Relaxed structures: P4/nmm WO3(001) on I4/mmm CaO2(001)

2 cells of WO3(001) on 5 of CaO2(001), with [1-10] along [120]; the film is strained by −2.4% and −2.4% in the plane and +2.2% along its normal. The learned potential PET-MAD placed the film on the substrate, for up to three pairs of terminations. DFT then relaxed up to 6 Å on each side of the interface, with the rest of the substrate held and the rest of the film rigid, and the same atoms of each slab alone.

The interface (30 Ca, 132 O and 24 W atoms), relaxed in r2SCAN+rVV10:
186
Lattice="3.2731 6.5462 0 -6.5462 3.2731 0 0 0 57.6" pbc="T T F"
O -3.276 3.264 6.544
O -0.002 3.264 6.544
O -3.276 6.537 6.544
O -0.003 6.537 6.544
O -3.276 9.81 6.544
Ca -1.639 1.629 7.367
Ca -4.912 4.902 7.367
Ca -1.639 4.902 7.367
Ca 1.634 4.902 7.367
Ca -1.639 8.175 7.367
O -3.273 3.267 8.053
O 0 3.267 8.053
O -3.273 6.54 8.053
O 0 6.54 8.053
O -3.273 9.813 8.053
O -1.651 1.641 9.906
O -4.924 4.914 9.906
O -1.651 4.914 9.906
O 1.622 4.914 9.906
O -1.651 8.188 9.906
Ca -3.283 3.274 10.668
Ca -0.01 3.274 10.668
Ca -3.283 6.547 10.668
Ca -0.01 6.547 10.668
Ca 3.264 6.547 10.668
O -1.637 1.637 11.404
O -4.91 4.91 11.404
O -1.637 4.91 11.404
O 1.637 4.91 11.404
O -1.637 8.183 11.404
O 0 0 13.217
O -3.273 3.273 13.217
O 0 3.273 13.217
O -3.273 6.546 13.217
O 0 6.546 13.217
Ca -1.637 1.637 13.969
Ca -4.91 4.91 13.969
Ca -1.637 4.91 13.969
Ca 1.637 4.91 13.969
Ca -1.637 8.183 13.969
O 0 0 14.721
O -3.273 3.273 14.721
O 0 3.273 14.721
O -3.273 6.546 14.721
O 0 6.546 14.721
O -1.637 1.637 16.534
O -4.91 4.91 16.534
O -1.637 4.91 16.534
O 1.637 4.91 16.534
O -1.637 8.183 16.534
Ca 0 0 17.286
Ca -3.273 3.273 17.286
Ca 0 3.273 17.286
Ca -3.273 6.546 17.286
Ca 0 6.546 17.286
O -1.637 1.637 18.037
O -4.91 4.91 18.037
O -1.637 4.91 18.037
O 1.637 4.91 18.037
O -1.637 8.183 18.037
O 0 0 19.851
O -3.273 3.273 19.851
O 0 3.273 19.851
O -3.273 6.546 19.851
O 0 6.546 19.851
Ca -1.647 1.613 20.637
Ca -4.901 4.91 20.62
Ca -1.634 4.917 20.586
Ca -1.63 8.15 20.566
Ca 1.642 4.895 20.656
O -3.283 3.256 21.339
O -0.017 3.274 21.335
O -3.258 6.536 21.346
O -0.005 6.522 21.345
O -3.226 9.773 21.337
O -1.564 1.746 23.061
O -4.834 4.996 23.1
O 1.502 5.06 23.192
O -1.647 4.971 23.305
O -1.661 8.136 23.3
Ca 3.245 6.537 23.738
Ca -3.275 3.26 23.783
Ca 0.025 3.3 23.768
Ca -3.263 6.485 24.201
Ca -0.022 6.558 24.204
O -1.622 1.633 24.541
O -4.994 4.806 24.569
O 1.672 4.863 24.668
O -1.625 4.823 24.8
O -1.65 8.216 24.8
O -3.865 6.004 26.574
O 0.596 7.165 26.579
W -4.058 5.815 28.251
W 0.774 7.359 28.257
O -1.372 2.364 28.417
O -5.182 4.261 28.406
O 0.917 3.599 28.508
O 2.345 6.3 28.522
O -2.573 4.652 28.573
O -0.71 8.52 28.569
O -0.308 5.855 28.718
O -2.976 7.317 28.718
W -0.839 4.078 28.998
W -2.446 9.095 28.997
O -4.128 5.746 30.577
O 0.833 7.425 30.58
O -0.842 3.994 30.715
O -2.434 9.187 30.714
W -4.102 5.768 32.317
W 0.819 7.414 32.319
O -1.385 2.363 32.65
O -2.596 4.684 32.648
O 2.314 6.321 32.648
O -3.022 7.273 32.65
O 0.936 3.565 32.651
O -5.175 4.26 32.654
O -0.265 5.897 32.654
O -0.701 8.475 32.651
W -0.826 4.138 32.965
W -2.462 9.047 32.965
O -4.099 5.768 34.602
O 0.811 7.405 34.602
O -0.827 4.132 34.706
O -2.463 9.042 34.706
W -4.096 5.773 36.343
W 0.814 7.41 36.343
O -1.385 2.363 36.657
O 0.936 3.565 36.658
O -5.175 4.26 36.661
O -2.596 4.684 36.655
O -0.265 5.897 36.661
O 2.314 6.321 36.655
O -3.022 7.273 36.657
O -0.701 8.475 36.658
W -0.826 4.138 36.972
W -2.462 9.047 36.972
O -4.099 5.768 38.609
O 0.811 7.405 38.609
O -0.827 4.132 38.713
O -2.463 9.042 38.713
W -4.096 5.773 40.349
W 0.814 7.41 40.349
O -1.385 2.363 40.664
O 0.936 3.565 40.665
O -5.175 4.26 40.668
O -2.596 4.684 40.662
O -0.265 5.897 40.668
O 2.314 6.321 40.662
O -3.022 7.273 40.664
O -0.701 8.475 40.665
W -0.826 4.138 40.979
W -2.462 9.047 40.979
O -4.099 5.768 42.616
O 0.811 7.405 42.616
O -0.827 4.132 42.72
O -2.463 9.042 42.72
W -4.096 5.773 44.357
W 0.814 7.41 44.357
O -1.385 2.363 44.671
O 0.936 3.565 44.672
O -5.175 4.26 44.675
O -2.596 4.684 44.669
O -0.265 5.897 44.675
O 2.314 6.321 44.669
O -3.022 7.273 44.671
O -0.701 8.475 44.672
W -0.826 4.138 44.986
W -2.462 9.047 44.986
O -4.097 5.764 46.61
O 0.812 7.401 46.61
O -0.825 4.134 46.726
O -2.462 9.044 46.726
W -4.099 5.771 48.326
W 0.81 7.407 48.326
O -1.397 2.33 48.787
O 0.971 3.552 48.79
O -5.158 4.289 48.793
O -2.625 4.701 48.789
O -0.248 5.926 48.793
O 2.285 6.338 48.789
O -3.034 7.24 48.787
O -0.666 8.461 48.79
W -0.83 4.135 49.106
W -2.466 9.044 49.106
O -0.823 4.132 50.79
O -2.459 9.042 50.79

The strained slab of P4/nmm WO3(001) alone (72 O and 24 W atoms), relaxed in r2SCAN+rVV10:
96
Lattice="3.2731 6.5462 0 -6.5462 3.2731 0 0 0 38.4" pbc="T T F"
O -4.126 5.773 7.109
O 0.783 7.409 7.109
W -4.127 5.772 8.793
W 0.783 7.409 8.793
O -1.384 2.391 9.123
O 0.89 3.605 9.121
O -5.233 4.242 9.122
O -2.597 4.666 9.123
O -0.323 5.879 9.122
O 2.312 6.303 9.123
O -3.02 7.301 9.123
O -0.747 8.514 9.122
W -0.854 4.136 9.577
W -2.49 9.045 9.577
O -4.128 5.771 11.174
O 0.782 7.407 11.174
O -0.853 4.136 11.298
O -2.49 9.046 11.298
W -4.123 5.775 12.907
W 0.786 7.411 12.907
O -1.413 2.366 13.241
O 0.908 3.568 13.242
O -5.203 4.262 13.245
O -2.623 4.687 13.239
O -0.293 5.899 13.245
O 2.287 6.323 13.239
O -3.049 7.275 13.241
O -0.728 8.477 13.242
W -0.853 4.14 13.556
W -2.49 9.05 13.556
O -4.126 5.771 15.193
O 0.783 7.407 15.193
O -0.855 4.135 15.297
O -2.491 9.044 15.297
W -4.123 5.776 16.933
W 0.786 7.412 16.933
O -1.413 2.366 17.248
O 0.908 3.568 17.249
O -2.623 4.687 17.246
O 2.287 6.323 17.246
O -3.049 7.275 17.248
O -0.728 8.477 17.249
O -5.203 4.262 17.252
O -0.293 5.899 17.252
W -0.853 4.14 17.563
W -2.49 9.05 17.563
O -4.126 5.771 19.2
O 0.783 7.407 19.2
O -0.855 4.135 19.304
O -2.491 9.044 19.304
W -4.123 5.776 20.941
W 0.786 7.412 20.941
O -1.413 2.366 21.255
O 0.908 3.568 21.256
O -5.203 4.262 21.259
O -2.623 4.687 21.253
O -0.293 5.899 21.259
O 2.287 6.323 21.253
O -3.049 7.275 21.255
O -0.728 8.477 21.256
W -0.853 4.14 21.57
W -2.49 9.05 21.57
O -4.126 5.771 23.207
O 0.783 7.407 23.207
O -0.855 4.135 23.311
O -2.491 9.044 23.311
W -4.123 5.776 24.948
W 0.786 7.412 24.948
O -1.413 2.366 25.262
O 0.908 3.568 25.263
O -5.203 4.262 25.266
O -2.623 4.687 25.26
O -0.293 5.899 25.266
O 2.287 6.323 25.26
O -3.049 7.275 25.262
O -0.728 8.477 25.263
W -0.853 4.14 25.577
W -2.49 9.05 25.577
O -4.125 5.767 27.201
O 0.785 7.404 27.201
O -0.853 4.136 27.317
O -2.489 9.046 27.317
W -4.127 5.773 28.917
W 0.783 7.41 28.917
O -1.425 2.333 29.378
O 0.943 3.554 29.38
O -5.186 4.292 29.384
O -2.652 4.704 29.38
O -0.276 5.928 29.384
O 2.257 6.34 29.38
O -3.061 7.242 29.378
O -0.694 8.464 29.38
W -0.857 4.137 29.697
W -2.494 9.047 29.697
O -0.85 4.135 31.381
O -2.487 9.044 31.381
